Relaxed structures: P-3m1 BaMg2Sb2(0001) on Pm-3m BaZrO3(110)

5 cells of BaMg2Sb2(0001) on 4 of BaZrO3(110), with [1-100] along [001]; the film is strained by +1.4% and −0.6% in the plane and −0.2% along its normal. The learned potential PET-MAD placed the film on the substrate, for up to three pairs of terminations. DFT then relaxed up to 6 Å on each side of the interface, with the rest of the substrate held and the rest of the film rigid, and the same atoms of each slab alone.

The interface (43 Ba, 30 Mg, 84 O, 30 Sb and 28 Zr atoms), relaxed in r2SCAN+rVV10:
215
Lattice="-8.3894 0 0 -4.1947 -11.8644 0 0 0 57.6" pbc="T T F"
O -10.484 -7.077 6.835
O -6.289 -7.077 6.835
O -6.289 -1.145 6.835
O -2.095 -1.145 6.835
Ba -8.388 -11.811 7.829
Ba -4.193 -11.811 7.829
O -8.386 -9.067 7.777
O -4.192 -9.067 7.777
Ba -8.388 -5.879 7.829
Ba -4.193 -5.879 7.829
O -8.386 -3.135 7.777
O -4.192 -3.135 7.777
Zr -10.486 -8.673 7.902
Zr -6.291 -8.673 7.902
Zr -6.291 -2.741 7.902
Zr -2.096 -2.741 7.902
O -10.486 -10.531 9.223
O -6.291 -10.531 9.223
O -6.291 -4.598 9.223
O -2.096 -4.598 9.223
O -10.488 -7.605 9.549
O -6.294 -7.605 9.549
O -6.294 -1.673 9.549
O -2.099 -1.673 9.549
Zr -10.487 -11.828 10.833
Zr -6.292 -11.828 10.833
O -8.389 -5.95 10.832
O -4.194 -5.95 10.832
Zr -6.292 -5.896 10.833
Zr -2.097 -5.896 10.833
O -8.389 -0.018 10.832
O -4.194 -0.018 10.832
Ba -8.389 -8.891 10.879
Ba -4.194 -8.891 10.879
Ba -8.389 -2.959 10.879
Ba -4.194 -2.959 10.879
O -10.487 -10.381 12.331
O -6.292 -10.381 12.331
O -10.487 -7.415 12.331
O -6.292 -7.415 12.331
O -6.292 -4.449 12.331
O -2.097 -4.449 12.331
O -6.292 -1.483 12.331
O -2.097 -1.483 12.331
Zr -10.487 -8.898 13.814
O -8.389 -8.898 13.814
Zr -6.292 -8.898 13.814
O -4.195 -8.898 13.814
Ba -8.389 -5.932 13.814
Ba -4.195 -5.932 13.814
O -8.389 -2.966 13.814
Zr -6.292 -2.966 13.814
O -4.195 -2.966 13.814
Zr -2.097 -2.966 13.814
Ba -4.195 0 13.814
Ba 0 0 13.814
O -10.487 -10.381 15.297
O -6.292 -10.381 15.297
O -10.487 -7.415 15.297
O -6.292 -7.415 15.297
O -6.292 -4.449 15.297
O -2.097 -4.449 15.297
O -6.292 -1.483 15.297
O -2.097 -1.483 15.297
Ba -8.389 -8.898 16.78
Ba -4.195 -8.898 16.78
O -8.389 -5.932 16.78
Zr -6.292 -5.932 16.78
O -4.195 -5.932 16.78
Zr -2.097 -5.932 16.78
Ba -8.389 -2.966 16.78
Ba -4.195 -2.966 16.78
Zr -6.292 0 16.78
O -4.195 0 16.78
Zr -2.097 0 16.78
O 0 0 16.78
O -10.487 -10.381 18.263
O -6.292 -10.381 18.263
O -10.487 -7.415 18.263
O -6.292 -7.415 18.263
O -6.292 -4.449 18.263
O -2.097 -4.449 18.263
O -6.292 -1.483 18.263
O -2.097 -1.483 18.263
Zr -10.487 -8.898 19.746
O -8.389 -8.898 19.746
Zr -6.292 -8.898 19.746
O -4.195 -8.898 19.746
Ba -8.389 -5.932 19.746
Ba -4.195 -5.932 19.746
O -8.389 -2.966 19.746
Zr -6.292 -2.966 19.746
O -4.195 -2.966 19.746
Zr -2.097 -2.966 19.746
Ba -4.195 0 19.746
Ba 0 0 19.746
O -10.487 -10.381 21.229
O -6.292 -10.381 21.229
O -10.487 -7.415 21.229
O -6.292 -7.415 21.229
O -6.292 -4.449 21.229
O -2.097 -4.449 21.229
O -6.292 -1.483 21.229
O -2.097 -1.483 21.229
Ba -8.356 -8.883 22.646
Ba -4.216 -8.875 22.638
Zr -6.285 -11.837 22.737
O -4.192 -11.848 22.673
O -8.387 -5.904 22.678
Zr -6.296 -5.925 22.741
O -4.193 -5.937 22.71
Zr -2.093 -5.882 22.726
Ba -8.409 -2.975 22.674
Ba -4.17 -2.955 22.681
Zr -6.301 -0.006 22.694
O -4.197 -0.029 22.705
O -6.318 -7.647 23.974
O -10.415 -7.534 24.031
O -6.351 -1.717 24.001
O -2.016 -1.667 24.016
O -10.493 -10.664 24.385
O -6.297 -10.597 24.378
O -6.295 -4.731 24.435
O -2.108 -4.608 24.377
O -4.195 -8.983 25.38
O -8.361 -9.035 25.542
Zr -10.474 -8.843 25.468
O -4.173 -2.998 25.489
Zr -6.267 -8.777 25.605
Zr -6.292 -2.909 25.567
Zr -2.099 -2.748 25.643
O -8.421 -3.147 25.658
Ba -8.462 -11.857 25.751
Ba -12.539 -11.832 25.806
Ba -4.134 -5.957 25.796
Ba -8.466 -5.971 25.856
O -6.316 -7.102 26.705
O -6.344 -1.4 26.817
O -2.141 -1.085 26.776
O -10.569 -7.621 26.967
Mg -6.195 -6.942 28.645
Mg -2.142 -0.164 28.577
Mg -10.489 -8.622 28.669
Mg -6.204 -1.754 28.712
Sb -4.879 -9.43 29.103
Sb -4.752 -4.356 29.079
Mg -1.915 -4.332 29.196
Sb -8.993 -11.243 29.345
Sb -8.854 -6.614 29.732
Sb -8.883 -2.052 29.755
Ba -11.729 -11.4 31.631
Ba -7.495 -9.118 31.646
Ba -3.368 -6.737 31.718
Ba -3.386 -1.893 31.711
Ba -7.407 -4.324 31.763
Sb -6.108 -11.445 33.876
Sb -10.302 -9.072 33.876
Sb -6.108 -6.699 33.876
Sb -1.913 -4.326 33.876
Sb -6.108 -1.954 33.876
Mg -8.894 -11.446 34.75
Mg -4.699 -9.073 34.75
Mg -8.894 -6.7 34.75
Mg -4.699 -4.327 34.75
Mg -8.894 -1.954 34.75
Mg -6.118 -11.446 36.769
Mg -10.313 -9.073 36.769
Mg -6.118 -6.7 36.769
Mg -1.923 -4.327 36.769
Mg -6.118 -1.955 36.769
Sb -8.906 -11.445 37.645
Sb -4.711 -9.072 37.645
Sb -8.906 -6.7 37.645
Sb -4.711 -4.327 37.645
Sb -8.906 -1.954 37.645
Ba -11.701 -11.446 39.828
Ba -7.506 -9.073 39.828
Ba -3.312 -6.7 39.828
Ba -7.506 -4.327 39.828
Ba -3.312 -1.954 39.828
Sb -6.108 -11.445 42.009
Sb -10.302 -9.072 42.009
Sb -6.108 -6.699 42.009
Sb -1.913 -4.326 42.009
Sb -6.108 -1.954 42.009
Mg -8.894 -11.446 42.883
Mg -4.699 -9.073 42.883
Mg -8.894 -6.7 42.883
Mg -4.699 -4.327 42.883
Mg -8.894 -1.954 42.883
Mg -6.118 -11.446 44.903
Mg -10.313 -9.073 44.903
Mg -6.118 -6.7 44.903
Mg -1.923 -4.327 44.903
Mg -6.118 -1.955 44.903
Sb -8.906 -11.445 45.778
Sb -4.711 -9.072 45.778
Sb -8.906 -6.7 45.778
Sb -4.711 -4.327 45.778
Sb -8.906 -1.954 45.778
Ba -11.689 -11.445 47.954
Ba -7.494 -9.073 47.954
Ba -3.299 -6.7 47.954
Ba -7.494 -4.327 47.954
Ba -3.299 -1.954 47.954
Sb -6.099 -11.45 50.252
Sb -10.294 -9.077 50.252
Sb -6.099 -6.705 50.252
Sb -1.904 -4.332 50.252
Sb -6.099 -1.959 50.252
Mg -8.884 -11.448 50.774
Mg -4.689 -9.075 50.774
Mg -8.884 -6.702 50.774
Mg -4.689 -4.329 50.774
Mg -8.884 -1.956 50.774

The strained slab of P-3m1 BaMg2Sb2(0001) alone (15 Ba, 30 Mg and 30 Sb atoms), relaxed in r2SCAN+rVV10:
75
Lattice="-8.3894 0 0 -4.1947 -11.8644 0 0 0 35.84" pbc="T T F"
Mg -6.112 -11.451 6.969
Mg -10.305 -9.081 6.971
Mg -6.111 -6.707 6.972
Mg -1.917 -4.332 6.973
Mg -6.111 -1.961 6.972
Sb -8.893 -11.453 7.502
Sb -4.697 -9.079 7.502
Sb -8.892 -6.706 7.503
Sb -4.697 -4.333 7.506
Sb -8.893 -1.961 7.504
Ba -11.689 -11.452 9.796
Ba -7.495 -9.079 9.799
Ba -3.297 -6.706 9.795
Ba -7.495 -4.334 9.799
Ba -3.298 -1.96 9.801
Sb -6.08 -11.453 11.973
Sb -10.274 -9.08 11.973
Sb -6.08 -6.707 11.973
Sb -1.885 -4.334 11.973
Sb -6.08 -1.961 11.973
Mg -8.866 -11.453 12.847
Mg -4.671 -9.081 12.847
Mg -8.866 -6.708 12.847
Mg -4.671 -4.335 12.847
Mg -8.866 -1.962 12.847
Mg -6.09 -11.454 14.866
Mg -10.285 -9.081 14.866
Mg -6.09 -6.708 14.866
Mg -1.895 -4.335 14.866
Mg -6.09 -1.962 14.866
Sb -8.878 -11.453 15.741
Sb -4.683 -9.08 15.741
Sb -8.878 -6.707 15.741
Sb -4.683 -4.334 15.741
Sb -8.878 -1.962 15.741
Ba -11.673 -11.453 17.925
Ba -7.478 -9.081 17.925
Ba -3.284 -6.708 17.925
Ba -7.478 -4.335 17.925
Ba -3.284 -1.962 17.925
Sb -6.08 -11.453 20.106
Sb -10.274 -9.08 20.106
Sb -6.08 -6.707 20.106
Sb -1.885 -4.334 20.106
Sb -6.08 -1.961 20.106
Mg -8.866 -11.453 20.98
Mg -4.671 -9.081 20.98
Mg -8.866 -6.708 20.98
Mg -4.671 -4.335 20.98
Mg -8.866 -1.962 20.98
Mg -6.09 -11.454 22.999
Mg -10.285 -9.081 22.999
Mg -6.09 -6.708 22.999
Mg -1.895 -4.335 22.999
Mg -6.09 -1.962 22.999
Sb -8.878 -11.453 23.875
Sb -4.683 -9.08 23.875
Sb -8.878 -6.707 23.875
Sb -4.683 -4.334 23.875
Sb -8.878 -1.962 23.875
Ba -11.661 -11.453 26.051
Ba -7.466 -9.08 26.051
Ba -3.271 -6.707 26.051
Ba -7.466 -4.335 26.051
Ba -3.271 -1.962 26.051
Sb -6.071 -11.458 28.349
Sb -10.265 -9.085 28.349
Sb -6.071 -6.712 28.349
Sb -1.876 -4.339 28.349
Sb -6.071 -1.966 28.349
Mg -8.855 -11.456 28.871
Mg -4.661 -9.083 28.871
Mg -8.855 -6.71 28.871
Mg -4.661 -4.337 28.871
Mg -8.856 -1.964 28.871
